Relaxed crystal structures

Tl2TiGe3O9 (P63/m), relaxed in r2SCANh:
{"group": "P6_3/m", "cell": {"a": 6.984, "c": 10.336}, "sites": [["Tl", "4f", "1/3", "2/3", 0.0562], ["Ti", "2b", 0, 0, 0], ["Ge", "6h", 0.367, 0.123, 0.25], ["O", "6h", 0.4776, 0.4111, 0.25], ["O", "12i", 0.0043, 0.7731, 0.608]]}

Cs2TiGe3O9 (P63/m), relaxed in r2SCANh:
{"group": "P6_3/m", "cell": {"a": 7.201, "c": 10.391}, "sites": [["Cs", "4f", "1/3", "2/3", 0.0577], ["Ti", "2b", 0, 0, 0], ["Ge", "6h", 0.3694, 0.14, 0.25], ["O", "6h", 0.4956, 0.4223, 0.25], ["O", "12i", 0.0344, 0.7969, 0.6078]]}

K2TiSi3O9 (P63/m), relaxed in r2SCANh:
{"group": "P6_3/m", "cell": {"a": 6.758, "c": 9.938}, "sites": [["K", "4f", "1/3", "2/3", 0.0556], ["Ti", "2b", 0, 0, 0], ["Si", "6h", 0.3764, 0.1263, 0.25], ["O", "6h", 0.4862, 0.4044, 0.25], ["O", "12i", 0.0175, 0.7734, 0.6125]]}

KTi2(BO3)3 (P63/m), relaxed in r2SCANh:
{"group": "P6_3/m", "cell": {"a": 7.547, "c": 7.314}, "sites": [["K", "2b", 0, 0, 0], ["Ti", "4f", "1/3", "2/3", 0.0431], ["B", "6h", 0.4125, 0.3463, 0.25], ["O", "6h", 0.3572, 0.4914, 0.25], ["O", "12i", 0.4304, 0.2657, 0.0874]]}

Cs2Ti(TeO3)3 (P63/m), relaxed in r2SCAN:
{"group": "P6_3/m", "cell": {"a": 8.353, "c": 10.249}, "sites": [["Cs", "4f", "1/3", "2/3", 0.5605], ["Ti", "2b", 0, 0, 0], ["Te", "6h", 0.2132, 0.3078, 0.25], ["O", "6h", 0.4611, 0.4757, 0.25], ["O", "12i", 0.2144, 0.1569, 0.1108]]}

K2Ti(TeO3)3 (P63/m), relaxed in r2SCAN:
{"group": "P6_3/m", "cell": {"a": 8.168, "c": 10.253}, "sites": [["K", "4f", "1/3", "2/3", 0.5847], ["Ti", "2b", 0, 0, 0], ["Te", "6h", 0.2401, 0.3103, 0.25], ["O", "6h", 0.4971, 0.4603, 0.25], ["O", "12i", 0.2227, 0.1489, 0.1107]]}

Cs2Ti(TeO3)3 (P63/m), relaxed in r2SCANh:
{"group": "P6_3/m", "cell": {"a": 8.376, "c": 10.202}, "sites": [["Cs", "4f", "1/3", "2/3", 0.5607], ["Ti", "2b", 0, 0, 0], ["Te", "6h", 0.2144, 0.307, 0.25], ["O", "6h", 0.4611, 0.4713, 0.25], ["O", "12i", 0.2127, 0.1561, 0.111]]}

Cs2TiSn3O9 (P63/m), relaxed in r2SCANh:
{"group": "P6_3/m", "cell": {"a": 7.469, "c": 10.994}, "sites": [["Cs", "4f", "1/3", "2/3", 0.0543], ["Ti", "2b", 0, 0, 0], ["Sn", "6h", 0.3478, 0.126, 0.25], ["O", "6h", 0.4847, 0.4267, 0.25], ["O", "12i", -0.0087, 0.781, 0.6021]]}

Fr2TiSi3O9 (P63/m), relaxed in r2SCANh:
{"group": "P6_3/m", "cell": {"a": 7.13, "c": 10.079}, "sites": [["Fr", "4f", "1/3", "2/3", 0.0631], ["Ti", "2b", 0, 0, 0], ["Si", "6h", 0.3812, 0.1613, 0.25], ["O", "6h", 0.52, 0.4286, 0.25], ["O", "12i", 0.0744, 0.8247, 0.6143]]}
